Relaxed structures from a DFT study of the etch step (*Cl)2(*O)(*OH)TiCl2 → the surface without it + TiCl4(g) (TiCl4 leaving; once the site has reacted with 4 HCl) on bare anatase TiO2(101)

They can include metastable forms and reference structures, such as a clean host or a free molecule. Learned potentials proposed many of the starting structures, and made any amorphous part.

A slab (ClHO96Ti48), relaxed in r2SCAN+rVV10 with the first 36 atoms held:
146
Lattice="11.3252 0 0 0 10.2475 0 0 0 27.5" pbc="T T F"
O 3.773 1.525 6
O 7.548 1.525 6
O 11.323 1.525 6
O 1.885 6.649 6
O 5.661 6.649 6
O 9.436 6.649 6
O 1.886 3.627 6.66
O 5.661 3.627 6.66
O 9.436 3.627 6.66
O 3.773 8.751 6.66
O 7.548 8.751 6.66
O 11.323 8.751 6.66
Ti 3.774 3.12 6.878
Ti 7.549 3.12 6.878
Ti 11.324 3.12 6.878
Ti 1.886 8.243 6.878
Ti 5.661 8.243 6.878
Ti 9.436 8.243 6.878
Ti 3.773 0.345 7.408
Ti 7.548 0.345 7.408
Ti 11.323 0.345 7.408
O 3.773 5.083 7.402
O 7.548 5.083 7.402
O 11.323 5.083 7.402
Ti 1.885 5.469 7.408
Ti 5.66 5.469 7.408
Ti 9.435 5.469 7.408
O 1.886 10.207 7.402
O 5.661 10.207 7.402
O 9.436 10.207 7.402
O 3.773 2.171 8.378
O 7.549 2.171 8.378
O 11.324 2.171 8.378
O 1.886 7.295 8.378
O 5.661 7.295 8.378
O 9.436 7.295 8.378
O 7.549 10.166 9.449
O 1.885 5.034 9.468
O 5.66 5.038 9.452
O 9.438 5.038 9.454
O 3.774 10.167 9.45
O 11.323 10.168 9.45
Ti -0.001 1.671 10.32
Ti 3.771 1.681 10.308
Ti 7.55 1.672 10.319
Ti 1.882 6.761 10.315
Ti 5.664 6.794 10.32
Ti 9.439 6.792 10.322
O 1.887 2.07 10.377
O 5.659 2.071 10.371
O 9.436 2.071 10.373
O 0 7.188 10.372
O 3.772 7.189 10.369
O 7.549 7.192 10.369
O 7.548 3.565 10.95
O 1.886 8.69 10.931
O 5.661 8.687 10.938
O 9.438 8.688 10.938
O 3.774 3.563 10.953
O 11.324 3.563 10.956
Ti 5.661 3.953 10.994
Ti 9.437 3.953 10.998
Ti 0.006 9.07 10.988
Ti 3.763 9.059 10.977
Ti 7.55 9.072 10.985
Ti 1.884 3.937 11.058
O 0.006 0.613 11.845
O 3.765 0.614 11.843
O 7.547 0.61 11.84
O 5.661 5.735 11.844
O 9.434 5.735 11.845
O 1.887 5.734 11.858
O 0.006 8.658 12.95
O 3.768 8.658 12.949
O 1.887 3.524 13.006
O 5.655 3.534 12.965
O 9.444 3.534 12.969
O 7.55 8.658 12.953
Ti 3.765 0.232 13.753
Ti 7.548 0.201 13.801
Ti 11.322 0.202 13.802
Ti 1.876 5.265 13.818
Ti 5.672 5.32 13.813
Ti 9.44 5.318 13.818
O 1.888 0.581 13.896
O 5.657 0.591 13.855
O 9.436 0.588 13.858
O 0 5.699 13.861
O 3.771 5.7 13.864
O 7.549 5.7 13.861
O 7.549 2.08 14.419
O 1.888 7.2 14.44
O 5.662 7.197 14.422
O 9.435 7.198 14.427
Ti 3.76 7.567 14.446
O 3.775 2.069 14.473
O 11.322 2.068 14.47
Ti 5.663 2.48 14.491
Ti 9.435 2.477 14.497
Ti 0.008 7.595 14.471
Ti 7.551 7.605 14.479
Ti 1.879 2.437 14.665
O 3.785 9.359 15.326
O 7.541 9.358 15.339
O 11.307 9.352 15.332
O 5.657 4.242 15.356
O 9.435 4.24 15.36
O 1.876 4.25 15.389
O 5.723 2.01 16.435
O 9.401 2.001 16.44
O 3.803 7.13 16.438
O 7.543 7.112 16.431
O 11.318 7.114 16.416
O 1.873 2.015 16.538
Ti 3.735 9.087 17.211
O 1.882 9.374 17.327
Ti 1.853 3.767 17.408
Ti 5.674 3.829 17.398
Ti 9.437 3.83 17.404
O 7.537 4.223 17.41
O 11.317 4.213 17.419
O 3.764 4.254 17.381
Ti 7.539 8.943 17.385
Ti 11.313 8.972 17.354
O 5.659 9.335 17.375
O 9.425 9.343 17.362
Ti 5.686 1.054 17.931
Ti 9.422 1.051 17.941
Ti 3.752 6.118 17.879
Ti 0.004 6.193 17.928
Ti 7.547 6.18 17.94
O 3.801 0.579 18.027
O 11.289 0.559 18.127
O 9.432 5.68 18.147
O 7.546 0.529 18.181
O 1.887 5.697 18.154
O 5.639 5.687 18.164
Ti 1.859 0.998 18.31
O 5.639 2.658 18.803
O 9.424 2.658 18.809
O 0.009 7.8 18.776
O 3.68 7.835 18.839
O 7.543 7.779 18.805
O 1.879 2.713 18.894
H 3.109 8.191 19.543
Cl 2.017 10.213 20.366

A slab (Cl2H2O96Ti48), relaxed in r2SCAN+rVV10 with the first 36 atoms held:
148
Lattice="11.3252 0 0 0 10.2475 0 0 0 27.5" pbc="T T F"
O 3.773 1.525 6
O 7.548 1.525 6
O 11.323 1.525 6
O 1.885 6.649 6
O 5.661 6.649 6
O 9.436 6.649 6
O 1.886 3.627 6.66
O 5.661 3.627 6.66
O 9.436 3.627 6.66
O 3.773 8.751 6.66
O 7.548 8.751 6.66
O 11.323 8.751 6.66
Ti 3.774 3.12 6.878
Ti 7.549 3.12 6.878
Ti 11.324 3.12 6.878
Ti 1.886 8.243 6.878
Ti 5.661 8.243 6.878
Ti 9.436 8.243 6.878
Ti 3.773 0.345 7.408
Ti 7.548 0.345 7.408
Ti 11.323 0.345 7.408
O 3.773 5.083 7.402
O 7.548 5.083 7.402
O 11.323 5.083 7.402
Ti 1.885 5.469 7.408
Ti 5.66 5.469 7.408
Ti 9.435 5.469 7.408
O 1.886 10.207 7.402
O 5.661 10.207 7.402
O 9.436 10.207 7.402
O 3.773 2.171 8.378
O 7.549 2.171 8.378
O 11.324 2.171 8.378
O 1.886 7.295 8.378
O 5.661 7.295 8.378
O 9.436 7.295 8.378
O 7.549 10.17 9.447
O 11.324 10.17 9.443
O 1.887 5.031 9.468
O 5.659 5.033 9.467
O 9.436 5.036 9.454
O 3.774 10.171 9.45
Ti 3.774 1.684 10.305
Ti 7.547 1.676 10.316
Ti 11.324 1.679 10.315
Ti 1.887 6.768 10.317
Ti 5.664 6.76 10.312
Ti 9.435 6.795 10.322
O 1.887 2.074 10.376
O 5.659 2.074 10.376
O 9.436 2.075 10.372
O 0.001 7.186 10.367
O 3.774 7.186 10.372
O 7.547 7.187 10.371
O 1.888 8.687 10.924
O 5.661 8.691 10.926
O 9.437 8.688 10.927
O 3.772 3.562 10.966
O 7.548 3.565 10.96
O 11.324 3.563 10.964
Ti 1.886 3.942 11.049
Ti 9.434 3.955 11
Ti 0.005 9.066 10.97
Ti 3.777 9.055 10.976
Ti 7.538 9.068 10.981
Ti 5.661 3.936 11.065
O 0.006 0.611 11.834
O 3.773 0.623 11.843
O 7.536 0.618 11.84
O 9.439 5.738 11.846
O 1.888 5.733 11.858
O 5.66 5.737 11.855
O 0.006 8.659 12.932
O 3.773 8.671 12.943
O 7.548 8.669 12.94
O 1.892 3.525 13.015
O 5.655 3.53 13.008
O 9.432 3.541 12.974
Ti 3.77 0.257 13.742
Ti 7.543 0.222 13.788
Ti 11.324 0.221 13.776
O 9.435 0.606 13.844
Ti 1.883 5.282 13.821
Ti 5.672 5.276 13.811
Ti 9.436 5.331 13.82
O 1.886 0.6 13.88
O 5.655 0.604 13.892
O 0.004 5.702 13.864
O 3.774 5.702 13.87
O 7.55 5.705 13.86
O 11.321 2.081 14.441
O 1.891 7.203 14.43
O 5.662 7.213 14.41
O 9.441 7.204 14.421
Ti 0.01 7.603 14.442
Ti 3.779 7.572 14.434
O 3.763 2.069 14.526
O 7.553 2.079 14.477
Ti 9.433 2.486 14.496
Ti 7.536 7.605 14.457
Ti 1.871 2.456 14.642
Ti 5.662 2.446 14.685
O 3.758 9.372 15.312
O 7.565 9.367 15.317
O 11.314 9.362 15.309
O 1.884 4.257 15.393
O 5.664 4.277 15.386
O 9.439 4.255 15.366
O 9.497 2.025 16.444
O 0.017 7.144 16.423
O 7.543 7.144 16.411
O 3.808 7.169 16.433
O 5.699 2.064 16.538
O 1.775 2.027 16.559
Ti 3.809 9.113 17.175
Ti 0.027 8.932 17.298
Ti 7.554 8.992 17.324
O 5.656 9.355 17.34
O 9.478 9.417 17.347
O 1.847 9.467 17.335
Ti 1.866 3.831 17.414
Ti 5.683 3.823 17.392
Ti 9.43 3.884 17.403
O 3.776 4.307 17.376
O 7.545 4.271 17.406
O 11.323 4.244 17.453
Ti 9.348 1.106 17.942
Ti 0.013 6.209 17.949
Ti 3.785 6.16 17.886
Ti 7.536 6.233 17.935
O 3.811 0.645 17.978
O 7.559 0.596 18.071
O 9.439 5.722 18.143
Ti 2.018 1.079 18.241
O 1.892 5.728 18.158
O 5.65 5.758 18.165
Ti 5.69 1.055 18.356
O 11.257 0.568 18.451
O 9.375 2.705 18.812
O 0.018 7.826 18.774
O 3.676 7.886 18.808
O 7.587 7.852 18.762
O 1.99 2.776 18.889
O 5.659 2.779 18.888
H 0.055 0.295 19.387
H 3.23 8.289 19.573
Cl 2.007 0.041 20.375
Cl 5.629 0.118 20.39

A slab (Cl2H2O96Ti48), relaxed in r2SCAN+rVV10 with the first 36 atoms held:
148
Lattice="11.3252 0 0 0 10.2475 0 0 0 27.5" pbc="T T F"
O 3.773 1.525 6
O 7.548 1.525 6
O 11.323 1.525 6
O 1.885 6.649 6
O 5.661 6.649 6
O 9.436 6.649 6
O 1.886 3.627 6.66
O 5.661 3.627 6.66
O 9.436 3.627 6.66
O 3.773 8.751 6.66
O 7.548 8.751 6.66
O 11.323 8.751 6.66
Ti 3.774 3.12 6.878
Ti 7.549 3.12 6.878
Ti 11.324 3.12 6.878
Ti 1.886 8.243 6.878
Ti 5.661 8.243 6.878
Ti 9.436 8.243 6.878
Ti 3.773 0.345 7.408
Ti 7.548 0.345 7.408
Ti 11.323 0.345 7.408
O 3.773 5.083 7.402
O 7.548 5.083 7.402
O 11.323 5.083 7.402
Ti 1.885 5.469 7.408
Ti 5.66 5.469 7.408
Ti 9.435 5.469 7.408
O 1.886 10.207 7.402
O 5.661 10.207 7.402
O 9.436 10.207 7.402
O 3.773 2.171 8.378
O 7.549 2.171 8.378
O 11.324 2.171 8.378
O 1.886 7.295 8.378
O 5.661 7.295 8.378
O 9.436 7.295 8.378
O 7.549 10.17 9.447
O 11.323 10.17 9.443
O 1.887 5.031 9.468
O 5.66 5.033 9.469
O 9.435 5.036 9.454
O 3.773 10.171 9.45
Ti 3.774 1.685 10.305
Ti 7.547 1.677 10.316
Ti 11.324 1.679 10.315
Ti 1.886 6.765 10.315
Ti 5.663 6.762 10.313
Ti 9.436 6.795 10.322
O 1.887 2.074 10.375
O 5.659 2.074 10.376
O 9.436 2.075 10.372
O 0.001 7.186 10.367
O 3.774 7.186 10.372
O 7.547 7.187 10.371
O 1.888 8.688 10.925
O 5.66 8.69 10.924
O 9.436 8.688 10.927
O 3.773 3.562 10.966
O 7.548 3.565 10.961
O 11.324 3.563 10.963
Ti 9.435 3.956 11
Ti 0.006 9.067 10.971
Ti 3.775 9.055 10.975
Ti 7.538 9.068 10.979
Ti 1.886 3.939 11.054
Ti 5.661 3.938 11.063
O 0.008 0.612 11.834
O 3.774 0.623 11.843
O 7.539 0.617 11.839
O 9.44 5.739 11.846
O 1.888 5.733 11.857
O 5.66 5.737 11.857
O 0.001 8.663 12.933
O 3.777 8.671 12.942
O 7.542 8.666 12.939
O 1.892 3.525 13.013
O 5.655 3.529 13.012
O 9.431 3.542 12.973
Ti 3.772 0.258 13.742
Ti 0.001 0.222 13.777
Ti 7.546 0.222 13.787
O 9.437 0.607 13.843
Ti 1.883 5.279 13.816
Ti 5.671 5.279 13.815
Ti 9.438 5.333 13.82
O 1.888 0.601 13.882
O 5.657 0.605 13.89
O 0.003 5.701 13.866
O 3.775 5.702 13.871
O 7.549 5.708 13.859
O 11.323 2.083 14.44
O 1.887 7.208 14.408
O 5.658 7.209 14.431
O 9.441 7.205 14.421
Ti 0.01 7.606 14.444
Ti 3.772 7.574 14.433
O 3.767 2.069 14.529
O 7.554 2.078 14.477
Ti 9.435 2.487 14.495
Ti 7.535 7.604 14.455
Ti 5.665 2.449 14.675
Ti 1.873 2.453 14.657
O 3.764 9.373 15.309
O 7.571 9.368 15.315
O 11.32 9.365 15.311
O 1.891 4.26 15.391
O 5.673 4.273 15.389
O 9.443 4.257 15.365
O 9.497 2.027 16.443
O 0.032 7.146 16.425
O 7.557 7.146 16.409
O 3.738 7.174 16.435
O 5.704 2.059 16.543
O 1.774 2.034 16.56
Ti 3.822 9.116 17.174
Ti 0.04 8.936 17.303
Ti 7.568 8.992 17.32
O 5.666 9.372 17.314
O 9.479 9.418 17.343
Ti 1.876 3.831 17.407
Ti 5.695 3.826 17.395
Ti 9.443 3.886 17.402
O 3.792 4.307 17.373
O 7.557 4.267 17.406
O 1.856 9.462 17.354
O 0.009 4.252 17.454
Ti 9.354 1.108 17.941
Ti 3.782 6.16 17.884
Ti 7.544 6.232 17.931
O 3.814 0.647 17.978
Ti 0.021 6.215 17.953
O 7.565 0.593 18.086
O 9.447 5.724 18.142
O 1.908 5.741 18.163
O 5.664 5.748 18.155
Ti 2.027 1.078 18.272
Ti 5.696 1.062 18.325
O 11.256 0.569 18.44
O 9.389 2.706 18.811
O 0.009 7.831 18.776
O 3.819 7.887 18.811
O 7.576 7.852 18.76
O 2.012 2.793 18.883
O 5.675 2.768 18.894
H 0.055 0.319 19.383
H 4.231 8.283 19.597
Cl 5.581 0.023 20.353
Cl 1.967 0.158 20.406

A slab (Cl2H2O96Ti48), relaxed in r2SCAN+rVV10 with the first 36 atoms held:
148
Lattice="11.3252 0 0 0 10.2475 0 0 0 27.5" pbc="T T F"
O 3.773 1.525 6
O 7.548 1.525 6
O 11.323 1.525 6
O 1.885 6.649 6
O 5.661 6.649 6
O 9.436 6.649 6
O 1.886 3.627 6.66
O 5.661 3.627 6.66
O 9.436 3.627 6.66
O 3.773 8.751 6.66
O 7.548 8.751 6.66
O 11.323 8.751 6.66
Ti 3.774 3.12 6.878
Ti 7.549 3.12 6.878
Ti 11.324 3.12 6.878
Ti 1.886 8.243 6.878
Ti 5.661 8.243 6.878
Ti 9.436 8.243 6.878
Ti 3.773 0.345 7.408
Ti 7.548 0.345 7.408
Ti 11.323 0.345 7.408
O 3.773 5.083 7.402
O 7.548 5.083 7.402
O 11.323 5.083 7.402
Ti 1.885 5.469 7.408
Ti 5.66 5.469 7.408
Ti 9.435 5.469 7.408
O 1.886 10.207 7.402
O 5.661 10.207 7.402
O 9.436 10.207 7.402
O 3.773 2.171 8.378
O 7.549 2.171 8.378
O 11.324 2.171 8.378
O 1.886 7.295 8.378
O 5.661 7.295 8.378
O 9.436 7.295 8.378
O 1.887 5.038 9.459
O 5.662 5.038 9.454
O 9.438 5.039 9.454
O 3.773 10.165 9.453
O 7.548 10.165 9.453
O 11.323 10.165 9.453
Ti 3.775 1.678 10.31
Ti 7.55 1.668 10.322
Ti 11.323 1.666 10.322
Ti 1.88 6.774 10.303
Ti 5.663 6.791 10.321
Ti 9.438 6.79 10.321
O 1.889 2.069 10.376
O 5.661 2.067 10.373
O 9.436 2.068 10.373
O 3.772 7.193 10.368
O 7.548 7.191 10.372
O 11.323 7.192 10.372
O 3.777 3.562 10.949
O 7.548 3.564 10.942
O 11.323 3.564 10.948
O 1.885 8.69 10.946
O 5.661 8.687 10.94
O 9.436 8.688 10.941
Ti 1.884 3.932 11.039
Ti 9.437 3.949 10.999
Ti 5.664 3.951 10.998
Ti 0.001 9.074 10.998
Ti 3.766 9.06 10.983
Ti 7.549 9.072 10.992
O 0.003 0.614 11.846
O 3.772 0.613 11.846
O 7.547 0.61 11.848
O 1.883 5.746 11.841
O 5.657 5.731 11.847
O 9.432 5.732 11.846
O 1.889 3.548 12.978
O 5.675 3.526 12.971
O 9.432 3.526 12.967
O 3.788 8.662 12.963
O 7.548 8.652 12.958
O 11.309 8.666 12.964
Ti 3.776 0.224 13.759
Ti 7.552 0.191 13.812
Ti 11.323 0.195 13.816
Ti 1.87 5.292 13.764
Ti 5.667 5.311 13.814
Ti 9.434 5.311 13.813
O 1.893 0.582 13.877
O 5.659 0.572 13.876
O 9.436 0.57 13.878
O 3.771 5.705 13.853
O 7.543 5.699 13.86
O 11.317 5.702 13.858
O 3.784 2.075 14.431
O 11.32 2.079 14.424
O 1.886 7.212 14.397
O 5.657 7.19 14.442
O 9.435 7.193 14.444
O 7.55 2.064 14.455
Ti 5.664 2.472 14.507
Ti 9.44 2.47 14.506
Ti 0.003 7.597 14.491
Ti 3.756 7.563 14.458
Ti 7.546 7.596 14.484
Ti 1.885 2.418 14.622
O 9.41 4.226 15.35
O 7.539 9.349 15.347
O 5.637 4.227 15.362
O 1.882 4.299 15.364
O 0.035 9.366 15.361
O 3.742 9.36 15.361
O 1.88 2.074 16.447
O 0.052 7.121 16.409
O 3.752 7.114 16.44
O 7.542 7.106 16.426
O 5.666 1.974 16.46
O 9.481 1.977 16.458
Ti 1.823 3.732 17.217
Ti 3.757 9.044 17.237
O 11.301 4.224 17.334
O 9.44 9.359 17.338
Ti 5.668 3.81 17.402
Ti 9.431 3.816 17.394
O 3.727 4.185 17.427
O 7.529 4.204 17.387
Ti 7.553 8.949 17.386
Ti 11.312 8.987 17.402
O 5.658 9.33 17.379
O 1.914 9.391 17.533
Ti 3.716 6.074 17.877
Ti 0 6.174 17.906
Ti 7.539 6.167 17.927
Ti 5.702 1.046 17.982
Ti 9.484 1.047 17.985
O 5.623 5.662 18.128
O 9.419 5.661 18.125
O 3.808 0.501 18.184
O 7.564 0.525 18.188
O 1.868 5.676 18.176
O 11.31 0.49 18.313
O 5.696 2.658 18.818
O 9.431 2.668 18.82
O 7.552 7.771 18.792
O 11.223 7.767 18.767
Ti 1.99 0.687 18.879
O 1.611 2.638 18.865
O 3.747 7.759 18.856
H 3.133 8.061 19.559
H 2.018 2.944 19.701
Cl 1.662 9.35 20.493
Cl 3.235 1.659 20.769

A slab (Cl2H2O96Ti48), relaxed in r2SCAN+rVV10 with the first 36 atoms held:
148
Lattice="11.3252 0 0 0 10.2475 0 0 0 27.5" pbc="T T F"
O 3.773 1.525 6
O 7.548 1.525 6
O 11.323 1.525 6
O 1.885 6.649 6
O 5.661 6.649 6
O 9.436 6.649 6
O 1.886 3.627 6.66
O 5.661 3.627 6.66
O 9.436 3.627 6.66
O 3.773 8.751 6.66
O 7.548 8.751 6.66
O 11.323 8.751 6.66
Ti 3.774 3.12 6.878
Ti 7.549 3.12 6.878
Ti 11.324 3.12 6.878
Ti 1.886 8.243 6.878
Ti 5.661 8.243 6.878
Ti 9.436 8.243 6.878
Ti 3.773 0.345 7.408
Ti 7.548 0.345 7.408
Ti 11.323 0.345 7.408
O 3.773 5.083 7.402
O 7.548 5.083 7.402
O 11.323 5.083 7.402
Ti 1.885 5.469 7.408
Ti 5.66 5.469 7.408
Ti 9.435 5.469 7.408
O 1.886 10.207 7.402
O 5.661 10.207 7.402
O 9.436 10.207 7.402
O 3.773 2.171 8.378
O 7.549 2.171 8.378
O 11.324 2.171 8.378
O 1.886 7.295 8.378
O 5.661 7.295 8.378
O 9.436 7.295 8.378
O 1.884 5.037 9.46
O 5.66 5.04 9.452
O 9.437 5.039 9.454
O 0 10.165 9.453
O 3.774 10.165 9.455
O 7.549 10.165 9.452
Ti 3.772 1.675 10.312
Ti 7.548 1.668 10.321
Ti 11.319 1.668 10.322
Ti 1.886 6.774 10.303
Ti 5.664 6.793 10.319
Ti 9.44 6.791 10.322
O 1.885 2.068 10.377
O 5.659 2.068 10.371
O 9.434 2.068 10.374
O 0.001 7.191 10.371
O 3.774 7.195 10.369
O 7.55 7.191 10.37
O 3.774 3.563 10.945
O 7.547 3.565 10.942
O 1.887 8.69 10.947
O 5.662 8.688 10.942
O 9.438 8.688 10.938
O 11.32 3.563 10.952
Ti 1.883 3.931 11.041
Ti 5.661 3.949 10.995
Ti 9.434 3.951 11
Ti 0.004 9.071 10.994
Ti 3.768 9.065 10.991
Ti 7.55 9.071 10.991
O 3.767 0.616 11.847
O 7.544 0.61 11.847
O 11.324 0.611 11.847
O 1.895 5.744 11.842
O 5.662 5.733 11.844
O 9.438 5.733 11.847
O 1.885 3.546 12.983
O 5.661 3.527 12.961
O 9.424 3.529 12.972
O 3.791 8.669 12.969
O 7.556 8.652 12.956
O 11.312 8.661 12.961
Ti 3.767 0.224 13.773
Ti 7.544 0.192 13.81
Ti 11.314 0.193 13.808
Ti 1.884 5.29 13.762
Ti 5.677 5.316 13.806
Ti 9.446 5.311 13.818
O 0.002 5.703 13.844
O 1.88 0.585 13.877
O 5.654 0.57 13.879
O 9.434 0.571 13.876
O 3.778 5.704 13.867
O 7.557 5.699 13.859
O 3.775 2.081 14.433
O 7.546 2.067 14.441
O 11.311 2.072 14.435
O 1.891 7.211 14.396
O 5.664 7.195 14.433
O 9.444 7.19 14.449
Ti 5.66 2.476 14.498
Ti 9.434 2.471 14.506
Ti 0.013 7.588 14.481
Ti 3.763 7.572 14.471
Ti 7.555 7.596 14.482
Ti 1.873 2.416 14.631
O 5.688 4.229 15.343
O 7.546 9.349 15.343
O 9.467 4.229 15.363
O 1.868 4.297 15.369
O 0.023 9.346 15.357
O 3.709 9.38 15.366
O 5.647 1.986 16.449
O 0.056 7.092 16.42
O 3.757 7.142 16.425
O 7.543 7.104 16.425
O 9.429 1.975 16.452
O 1.869 2.072 16.462
Ti 1.889 3.742 17.217
O 3.788 4.257 17.294
Ti 3.733 9.101 17.27
O 5.64 9.354 17.334
Ti 5.685 3.821 17.385
Ti 9.451 3.814 17.406
O 7.555 4.207 17.383
Ti 7.519 8.944 17.383
Ti 11.287 8.943 17.363
O 9.414 9.331 17.369
O 0.039 4.154 17.475
O 1.86 9.392 17.572
Ti 3.758 6.104 17.853
Ti 0.042 6.162 17.937
Ti 7.559 6.165 17.926
Ti 9.4 1.043 17.97
Ti 5.639 1.056 17.972
O 5.658 5.662 18.139
O 9.454 5.661 18.116
O 3.787 0.511 18.232
O 7.523 0.521 18.19
O 11.273 0.503 18.183
O 1.92 5.676 18.177
O 5.647 2.674 18.812
O 9.379 2.654 18.812
O 3.823 7.787 18.813
O 7.524 7.769 18.792
O 11.278 7.758 18.783
Ti 1.748 0.718 18.86
O 2.195 2.65 18.872
H 3.344 8.177 19.591
H 1.813 2.972 19.709
Cl 2.32 9.514 20.572
Cl 0.489 1.627 20.726

A slab (Cl3H3O96Ti48), relaxed in r2SCAN+rVV10 with the first 36 atoms held:
150
Lattice="11.3252 0 0 0 10.2475 0 0 0 27.5" pbc="T T F"
O 3.773 1.525 6
O 7.548 1.525 6
O 11.323 1.525 6
O 1.885 6.649 6
O 5.661 6.649 6
O 9.436 6.649 6
O 1.886 3.627 6.66
O 5.661 3.627 6.66
O 9.436 3.627 6.66
O 3.773 8.751 6.66
O 7.548 8.751 6.66
O 11.323 8.751 6.66
Ti 3.774 3.12 6.878
Ti 7.549 3.12 6.878
Ti 11.324 3.12 6.878
Ti 1.886 8.243 6.878
Ti 5.661 8.243 6.878
Ti 9.436 8.243 6.878
Ti 3.773 0.345 7.408
Ti 7.548 0.345 7.408
Ti 11.323 0.345 7.408
O 3.773 5.083 7.402
O 7.548 5.083 7.402
O 11.323 5.083 7.402
Ti 1.885 5.469 7.408
Ti 5.66 5.469 7.408
Ti 9.435 5.469 7.408
O 1.886 10.207 7.402
O 5.661 10.207 7.402
O 9.436 10.207 7.402
O 3.773 2.171 8.378
O 7.549 2.171 8.378
O 11.324 2.171 8.378
O 1.886 7.295 8.378
O 5.661 7.295 8.378
O 9.436 7.295 8.378
O 3.773 10.173 9.448
O 7.549 10.174 9.447
O 11.324 10.173 9.448
O 1.886 5.03 9.467
O 5.661 5.033 9.469
O 9.436 5.032 9.469
Ti 3.779 1.688 10.303
Ti 7.549 1.677 10.316
Ti 11.318 1.686 10.303
Ti 1.887 6.779 10.306
Ti 5.667 6.761 10.313
Ti 9.431 6.762 10.314
O 1.886 2.077 10.372
O 5.66 2.075 10.38
O 9.438 2.076 10.379
O 0 7.185 10.369
O 3.772 7.185 10.369
O 7.548 7.184 10.372
O 1.886 8.685 10.922
O 5.661 8.691 10.918
O 9.437 8.691 10.919
O 0 3.563 10.971
O 3.772 3.562 10.971
O 7.549 3.564 10.972
Ti 1.885 3.935 11.041
Ti 3.778 9.055 10.972
Ti 7.547 9.064 10.981
Ti 11.317 9.054 10.972
Ti 5.664 3.941 11.072
Ti 9.433 3.941 11.07
O 0.004 0.626 11.839
O 3.767 0.625 11.839
O 7.549 0.621 11.84
O 1.886 5.735 11.851
O 5.657 5.743 11.857
O 9.44 5.743 11.856
O 3.778 8.68 12.935
O 7.548 8.676 12.932
O 11.319 8.68 12.935
O 1.886 3.535 13.025
O 5.659 3.542 13.013
O 9.439 3.542 13.014
Ti 3.785 0.268 13.736
Ti 11.31 0.268 13.735
Ti 7.547 0.236 13.783
Ti 1.887 5.32 13.774
Ti 5.675 5.289 13.82
Ti 9.424 5.286 13.82
O 1.886 0.629 13.892
O 5.656 0.613 13.887
O 9.442 0.613 13.888
O -0.001 5.708 13.864
O 3.773 5.709 13.864
O 7.549 5.71 13.857
O 1.886 7.218 14.39
O 5.657 7.218 14.418
O 9.441 7.218 14.417
Ti 3.778 7.585 14.428
Ti 11.315 7.585 14.429
O 0 2.088 14.502
O 3.774 2.088 14.502
O 7.549 2.086 14.479
Ti 7.547 7.611 14.452
Ti 1.885 2.455 14.638
Ti 5.669 2.465 14.685
Ti 9.426 2.464 14.685
O 0.012 9.38 15.297
O 3.76 9.38 15.296
O 7.549 9.373 15.301
O 1.886 4.314 15.395
O 5.669 4.29 15.396
O 9.428 4.29 15.396
O 0.033 7.172 16.428
O 3.739 7.172 16.428
O 7.549 7.15 16.397
O 5.685 2.078 16.538
O 9.413 2.078 16.538
O 1.886 2.135 16.577
Ti 3.834 9.136 17.168
Ti 11.265 9.136 17.168
Ti 1.887 3.917 17.275
Ti 7.55 9.028 17.307
O 5.666 9.396 17.3
O 9.432 9.396 17.301
Ti 5.689 3.83 17.419
Ti 9.409 3.83 17.419
O 0.003 4.329 17.398
O 3.769 4.329 17.397
O 1.886 9.408 17.365
O 7.549 4.264 17.459
O 3.785 0.641 17.942
O 11.313 0.641 17.941
Ti 3.79 6.197 17.894
Ti 11.308 6.198 17.894
Ti 7.549 6.258 17.925
O 7.549 0.625 18.061
Ti 1.887 0.91 18.192
O 1.886 5.769 18.178
O 5.653 5.762 18.151
O 9.445 5.762 18.151
Ti 5.685 1.049 18.305
Ti 9.413 1.049 18.305
O 7.549 7.87 18.749
O 3.854 7.91 18.821
O 11.244 7.91 18.822
O 1.886 2.804 18.902
O 5.635 2.769 18.894
O 9.463 2.769 18.894
H 4.345 8.312 19.562
H 10.756 8.312 19.563
H 1.885 2.991 19.844
Cl 5.544 0.008 20.335
Cl 9.554 0.01 20.336
Cl 1.886 0.261 20.348
